Relaxed structures from a DFT study of an O vacancy near the interface of amorphous HfO2 on amorphous InGaZn4O7

They can include metastable forms and reference structures, such as a clean host or a free molecule. Learned potentials proposed many of the starting structures, and made any amorphous part.

A periodic cell (Ga22Hf80In22O313Zn88), relaxed in HSE06:
525
Lattice="11 11 0 -11 11 0 0 0 26.5684" pbc="T T T"
O -6.608 8.61 0.112
O 4.389 8.608 0.132
O -0.056 7.108 0.542
O -0.058 18.108 0.542
O 2.948 6.476 0.645
O 2.948 17.475 0.645
In 1.468 2.506 0.849
In 1.471 13.511 0.848
O -4.225 8.961 0.904
O 6.769 8.96 0.916
O -1.282 9.491 0.875
O -1.287 20.491 0.877
Zn -3.66 7.094 1.101
Zn 0.165 10.781 1.052
Zn -3.657 18.095 1.107
Zn 0.156 21.782 1.051
O -4.834 5.539 1.315
O -4.835 16.541 1.313
Zn -8.136 8.371 1.417
Zn 2.864 8.367 1.444
Zn -5.093 12.782 1.411
Zn 5.899 12.785 1.427
O 1.28 4.469 1.461
O -9.134 9.966 1.477
O 1.865 9.964 1.5
O -5.843 10.971 1.5
O 5.158 10.971 1.51
O 1.29 15.474 1.461
In -3.014 10.5 1.562
In 7.981 10.499 1.569
O -0.134 1.577 2.024
Zn 4.422 6.036 1.969
O -0.129 12.581 2.018
Zn 4.418 17.027 1.964
Zn -0.829 7.912 2.18
Zn -7.679 11.066 2.163
Zn 3.321 11.069 2.173
Zn -0.831 18.914 2.181
O -3.172 12.421 2.28
O 7.823 12.424 2.278
Zn 5.533 9.143 2.504
Zn -5.463 9.155 2.487
O -8.373 12.868 2.47
O 2.627 12.874 2.475
O -5.592 14.213 2.582
O 5.399 14.224 2.589
O -2.109 4.113 2.697
Zn -4.088 4.367 2.707
O -2.107 15.116 2.692
Zn -4.088 15.366 2.704
Ga -1.698 2.353 2.768
O -2.569 7.233 2.78
Ga -1.695 13.356 2.762
O -2.568 18.235 2.784
O -6.768 7.816 2.86
O 4.225 7.808 2.883
Zn 1.479 5.171 3.204
Zn 1.48 16.176 3.207
O 3.46 5.414 3.601
O -3.956 9.953 3.568
O 7.046 9.951 3.573
O 3.46 16.431 3.616
Zn 0.99 1.845 3.719
O 0.116 6.503 3.663
Zn 0.989 12.853 3.722
In -7.256 14.213 3.726
In 3.742 14.213 3.74
O 0.119 17.506 3.664
O -0.744 9.166 3.925
O -0.737 20.17 3.922
O -7.017 10.585 4.017
O 3.978 10.592 4.025
In -1.956 5.697 4.128
In -1.957 16.698 4.129
O 1.731 3.528 4.428
Zn -2.791 8.658 4.405
Zn 8.212 8.665 4.422
Zn -5.219 11.228 4.399
Zn 5.779 11.202 4.424
O 1.735 14.538 4.435
O -1.039 1.878 4.506
O -1.034 12.882 4.499
O -3.911 4.882 4.629
Ga 3.609 7.035 4.618
O 2.186 8.356 4.591
O -3.913 15.885 4.624
Ga 3.637 18.07 4.582
O 2.193 19.354 4.601
Zn -0.862 10.944 4.72
Zn 10.137 10.941 4.731
Ga 0.403 7.948 4.779
Ga 0.403 18.951 4.779
O -5.981 13.087 5.04
O 5.022 13.082 5.05
O -9.723 11.309 5.101
O 1.274 11.309 5.101
Ga -8.262 10.038 5.182
Ga 2.732 10.032 5.18
Zn -4.631 14.376 5.508
Zn 6.368 14.372 5.508
O -2.717 7.193 5.669
O -5.945 7.405 5.697
O 5.044 7.393 5.711
O -2.718 18.192 5.671
Zn 1.051 4.685 5.902
O -0.955 4.961 5.865
Zn 1.049 15.688 5.917
O -0.954 15.961 5.863
Zn -1.43 3.061 6.104
Zn -4.476 6.155 6.088
O -2.103 10.444 6.115
O 8.895 10.425 6.119
Zn -1.426 14.062 6.1
Zn -4.479 17.156 6.085
O 2.386 6.088 6.226
O 2.369 17.089 6.297
O 6.001 10.842 6.41
O -4.991 10.87 6.39
O 0.09 7.939 6.585
O 0.077 18.941 6.58
Ga 1.192 1.357 6.652
Ga 1.197 12.346 6.659
O -3.226 13.438 6.743
O 7.771 13.426 6.748
Zn -5.644 8.999 6.762
Zn 5.311 8.957 6.843
Zn -6.324 12.337 6.78
Zn 4.683 12.318 6.785
O 0.472 3.003 6.929
O -7.698 9.517 6.895
O 3.275 9.503 6.899
Ga -3.317 11.531 6.949
O 0.474 13.992 6.928
O -5.639 15.516 6.902
O 5.366 15.53 6.906
Ga 7.677 11.509 6.953
In -1.535 6.573 7.324
Zn -0.822 9.579 7.343
In -1.539 17.573 7.326
O -8.143 12.139 7.406
O 2.865 12.128 7.407
Zn -0.82 20.577 7.369
Zn 3.715 5.332 7.481
Zn 3.708 16.314 7.5
Zn 2.016 7.68 7.555
Zn 1.981 18.664 7.566
O 0.113 0.309 7.714
O 0.126 11.293 7.723
O -3.363 5.545 8.005
O -3.373 16.554 7.995
O 6.27 8.349 8.443
O -4.668 8.359 8.368
In -4.421 14.698 8.447
In 6.588 14.679 8.437
Ga -8.329 10.476 8.483
Ga 2.677 10.467 8.497
O 5.252 13.038 8.521
O -5.764 13.058 8.516
Zn 0.643 3.911 8.725
O -0.325 5.595 8.746
O -1.635 8.413 8.726
Zn 0.651 14.904 8.72
O -0.316 16.586 8.733
O 3.494 6.883 8.778
O -3.313 11.285 8.757
O 7.7 11.267 8.76
O -1.62 19.406 8.751
O 1.462 20.108 8.845
O 2.6 4.17 8.935
O 1.476 9.098 8.877
O 2.618 15.165 8.914
O 3.495 17.914 8.866
Zn -7.683 13.383 9.226
Zn 3.334 13.374 9.221
Ga 0.258 0.945 9.443
Zn -6.37 8.375 9.483
Ga 0.262 11.938 9.451
In -4.247 6.477 9.629
O -6.805 10.275 9.616
O 4.201 10.262 9.635
Zn 5.761 11.53 9.616
Zn -5.262 11.568 9.621
In -4.257 17.513 9.614
Zn 4.556 8.319 9.694
O -0.313 2.611 9.819
In -3.324 9.371 9.799
In 7.708 9.362 9.838
O -8.945 11.798 9.831
O 2.062 11.808 9.828
O -0.301 13.608 9.813
O 5.361 15.922 10.045
O -5.634 15.954 10.076
In -0.121 8.953 10.235
In -0.073 19.955 10.283
O -0.884 10.897 10.379
O 10.133 10.904 10.39
Zn -2.746 12.377 10.443
Zn 8.287 12.382 10.431
O -3.634 14.148 10.413
O 7.387 14.15 10.412
In 3.312 5.567 10.455
Ga -0.713 5.944 10.482
In 3.311 16.535 10.461
Ga -0.712 16.944 10.465
O -2.558 6.129 10.899
O -4.936 8.006 10.867
O -2.556 17.133 10.869
O 6.257 8.057 10.952
O 0.486 7.187 11.08
O -4.102 11.01 11.097
O 6.943 11.031 11.108
O -6.936 13.13 11.061
O 4.078 13.127 11.061
O 0.544 18.146 11.052
Zn -5.428 14.387 11.389
Zn 5.584 14.373 11.369
O 3.74 7.399 11.535
O -2.087 8.894 11.471
In 3.347 11.036 11.547
O -2.002 19.89 11.5
Zn -2.534 4.28 11.643
In -7.659 11.04 11.554
Zn -2.576 15.3 11.646
O -0.514 4.587 11.729
O -0.571 15.583 11.719
Zn -0.207 2.646 11.776
Zn -0.238 13.655 11.766
O -9.382 9.854 11.953
O 1.596 9.938 11.983
Zn 2.022 8.069 12.103
O 2.314 15.639 12.089
O 3.709 17.948 12.068
O 2.459 4.769 12.199
Zn -1.554 10.636 12.235
Zn 9.454 10.65 12.247
Zn 2.052 18.994 12.163
O -1.911 12.617 12.296
O 9.106 12.634 12.308
Zn 2.81 2.816 12.438
Zn 2.746 13.709 12.415
Zn -2.743 18.415 12.511
Zn -2.688 7.418 12.556
Ga -5.833 7.973 12.581
Ga 5.17 8.03 12.578
O -6.277 9.764 12.597
O 4.756 9.835 12.625
O 1.074 1.895 12.971
Zn -4.603 10.782 12.953
Zn 6.422 10.831 12.955
O 1.013 12.902 12.986
Zn 0.696 5.454 13.065
Zn 0.58 16.461 13.071
O -5.837 14.916 13.229
O 5.155 15.032 13.18
O -4.455 7.047 13.422
O 6.5 7.021 13.42
O -7.244 11.963 13.479
O 3.694 11.999 13.48
O -2.796 4.129 13.564
O -2.827 15.116 13.57
Zn 3.495 16.135 13.636
O 1.457 7.194 13.73
Zn -9.931 10.882 13.695
Zn 1.05 10.898 13.706
O -4.408 12.573 13.846
O 6.556 12.649 13.806
O 1.383 18.148 13.77
O -1.458 6.706 13.908
O -0.791 9.981 13.869
Ga -2.707 13.284 13.873
Ga 8.285 13.301 13.874
O -1.495 17.691 13.882
O -0.785 21 13.894
Zn -4.493 5.111 13.97
Zn -4.558 16.096 13.975
Zn 3.45 5.128 14.145
Zn -0.221 8.133 14.329
O -3.8 9.582 14.294
O 7.182 9.585 14.281
Zn -0.274 19.13 14.319
O 2.951 14.25 14.427
O 2.951 3.186 14.466
O -0.041 4.311 14.632
Zn -6.906 10.275 14.622
Zn 4.078 10.307 14.593
O -0.072 15.301 14.642
O -6.475 8.218 14.732
O 4.513 8.211 14.66
Hf -6.161 13.227 14.678
Hf 4.807 13.267 14.682
O -8.8 9.749 14.906
O 2.202 9.696 14.911
Hf 1.108 2.691 14.99
Hf 1.132 13.716 14.986
O -1.662 12.55 15.201
O 9.32 12.555 15.193
Hf -1.706 5.283 15.343
Hf -1.739 16.277 15.328
Hf 2.603 7.727 15.385
Hf -2.228 10.312 15.388
Hf 8.749 10.332 15.381
O 3.103 16.785 15.449
Hf 2.574 18.738 15.414
Hf -4.474 7.859 15.53
Hf 6.511 7.851 15.504
O -3.726 5.912 15.615
O -10.041 11.856 15.595
O 1.036 11.86 15.577
O -3.759 16.901 15.626
O -6.201 11.681 16.037
O 4.775 11.701 16.014
O 5.1 14.787 16.046
O 0.685 7.804 16.14
O -2.514 8.363 16.147
O -5.941 14.766 16.082
O 0.637 18.97 16.15
O -2.533 19.351 16.111
O -2.802 3.781 16.233
O -2.817 14.771 16.232
O 7.538 11.471 16.541
O -0.655 9.942 16.557
O -3.419 11.438 16.578
O -0.765 21.005 16.641
O 1.803 3.329 16.813
O 1.811 14.335 16.82
Hf -9.701 10.274 16.864
Hf 1.363 10.296 16.88
O 5.282 6.544 16.963
O -5.615 6.566 17.018
O -5.117 9.097 17.02
O 5.861 9.083 16.995
Hf 3.38 15.643 17.12
O -1.19 17.028 17.124
Hf 3.396 4.573 17.208
O -1.196 6.022 17.151
O -8.105 8.761 17.195
O 2.919 8.771 17.171
Hf -2.258 13.079 17.219
Hf 8.729 13.086 17.223
Hf -4.407 4.726 17.37
Hf -4.407 15.699 17.369
Hf -0.851 8.024 17.464
Hf -0.907 19.032 17.463
Hf -5.138 11.06 17.675
Hf 5.849 11.068 17.659
O -0.762 3.507 18.057
O -9.071 11.701 18.072
O 1.963 11.73 18.081
O -0.767 14.5 18.066
O 2.929 6.218 18.245
Hf -6.526 7.922 18.183
Hf 4.466 7.921 18.178
O -0.856 1.037 18.299
O -0.847 12.004 18.274
O -3.772 13.84 18.317
O 7.239 13.864 18.327
O 2.977 17.222 18.329
Hf 0.89 2.296 18.513
Hf 0.902 13.316 18.521
O -6.118 15.261 18.54
O 4.876 15.261 18.496
O 0.379 9.389 18.622
O 0.321 20.388 18.646
O -3.338 16.793 18.725
O -3.334 5.814 18.756
O -2.205 8.653 18.928
O -2.256 19.656 18.915
O -6.274 9.877 18.963
O 4.73 9.878 18.953
O -3.52 11.265 19.037
O 7.488 11.277 19.003
O 2.342 3.796 19.182
Hf -1.463 5.092 19.184
O -5.917 12.482 19.227
O 5.09 12.481 19.201
O 2.309 14.795 19.223
Hf -1.463 16.097 19.186
O 0.307 6.87 19.331
O 0.297 17.852 19.333
Hf -1.65 10.604 19.574
Hf 9.354 10.597 19.56
O -5.369 7.426 19.832
O 5.634 7.421 19.824
Hf 1.831 5.668 20.079
Hf -6.822 14.201 20.128
Hf 4.18 14.225 20.082
Hf 1.841 16.671 20.085
Hf -3.336 7.678 20.282
Hf 7.655 7.695 20.303
Hf -3.806 12.971 20.319
Hf 7.197 12.974 20.31
O -2.355 3.621 20.375
Hf 1.069 8.757 20.365
O -2.364 14.621 20.369
Hf 1.059 19.754 20.369
O 0.634 1.994 20.517
Hf 4.347 10.964 20.544
O 0.615 12.989 20.516
O 2.766 7.553 20.574
O -8.612 10.294 20.564
O 2.392 10.299 20.563
Hf -6.652 10.95 20.56
O 2.743 18.559 20.631
O -0.049 4.669 20.706
O -0.073 15.666 20.725
O -2.025 12.117 20.845
O 8.974 12.109 20.838
O -2.015 6.39 20.922
O -2.03 17.392 20.919
O -0.13 10.327 21.042
O -5.109 14.401 21.117
O 5.889 14.4 21.103
O -0.131 21.328 21.051
O 3.55 4.978 21.18
O -7.678 12.643 21.198
O 3.321 12.655 21.167
O 3.565 15.985 21.189
O -2.656 9.505 21.286
O 8.346 9.503 21.279
O -4.852 11.505 21.437
O 6.147 11.507 21.422
Hf -0.997 2.719 21.564
Hf -1.002 13.731 21.569
Hf -6.31 7.367 21.668
Hf 4.685 7.383 21.663
Hf -9.432 11.689 21.84
Hf 1.574 11.705 21.833
O -6.289 9.425 21.892
O 4.699 9.438 21.886
O -4.29 7.966 22.15
O -0.054 7.979 22.062
O -0.054 18.976 22.062
O 6.697 7.986 22.161
O 1.397 5.946 22.295
O 1.392 16.929 22.309
Hf -0.782 5.885 22.455
Hf -0.786 16.885 22.455
O -5.262 5.872 22.645
O 5.73 5.878 22.63
Hf -4.404 10.021 22.711
Hf 6.569 10.042 22.726
O -3.153 13.529 22.663
O 7.846 13.521 22.661
Hf -1.119 9.851 22.842
Hf -1.132 20.849 22.842
O -0.165 1.156 22.933
O -0.161 12.149 22.938
O 1.745 3.279 22.987
O -9.373 9.718 23.006
O 1.622 9.718 22.998
O 1.73 14.255 22.971
Hf -4.458 15.068 22.972
Hf 6.536 15.055 22.963
Hf 2.965 4.701 23.143
Hf 2.951 15.678 23.138
O -0.701 3.936 23.176
O -0.709 14.94 23.191
O 3.547 7.258 23.343
O -2.727 5.481 23.426
O -2.738 16.487 23.425
O 3.556 18.259 23.355
Hf 1.519 7.706 23.464
Hf 1.529 18.702 23.455
O -2.72 10.877 23.552
O 8.272 10.875 23.551
O -6.382 14.487 23.63
O 4.615 14.476 23.626
O -2.175 8.267 23.785
O -8.664 11.995 23.783
O 2.36 11.988 23.773
O -2.176 19.263 23.783
Hf -3.895 7.066 24.091
Hf -3.901 18.073 24.094
O -5.273 11.589 24.23
O 5.726 11.582 24.223
Hf 0.546 2.465 24.484
O -0.051 6.716 24.469
O -4.944 8.882 24.49
O 6.035 8.88 24.5
Hf 0.537 13.461 24.487
O -0.048 17.717 24.469
Hf -3.25 12.497 24.642
Hf 7.755 12.498 24.647
O -0.216 9.652 24.729
O -0.227 20.66 24.73
Hf -6.947 12.883 24.846
Zn -1.862 4.13 24.875
O 2.446 5.684 24.859
Hf 4.057 12.879 24.851
Zn -1.864 15.128 24.887
O 2.452 16.668 24.858
Hf -9.167 10.427 25
Hf 1.838 10.431 24.989
O -3.82 14.572 24.96
O 7.176 14.567 24.955
O -1.46 2.096 25.09
O -1.463 13.093 25.094
O 5.585 6.111 25.242
O -5.408 6.113 25.251
O 2.155 8.416 25.268
O 2.143 19.405 25.27
Hf -7.099 7.153 25.462
Hf 3.899 7.163 25.466
O 2.396 2.894 25.604
Hf -1.158 8.091 25.64
O 2.395 13.89 25.596
Hf -1.155 19.091 25.638
O -0.014 4.103 25.721
O -7.338 11.017 25.736
O 3.663 11.018 25.745
O -0.014 15.1 25.73
O -2.813 6.987 25.903
O -2.818 17.996 25.903
O 0.81 0.875 26.047
O 0.815 11.873 26.043
Hf -5.443 10.178 26.05
Hf 5.553 10.175 26.067
O -3.716 11.376 26.304
O 7.285 11.368 26.302
Zn -5.099 15.397 26.258
Zn 5.907 15.395 26.256
Hf 1.085 5.634 26.4
O -5.889 13.594 26.361
O 5.116 13.591 26.367
Hf 1.085 16.636 26.397
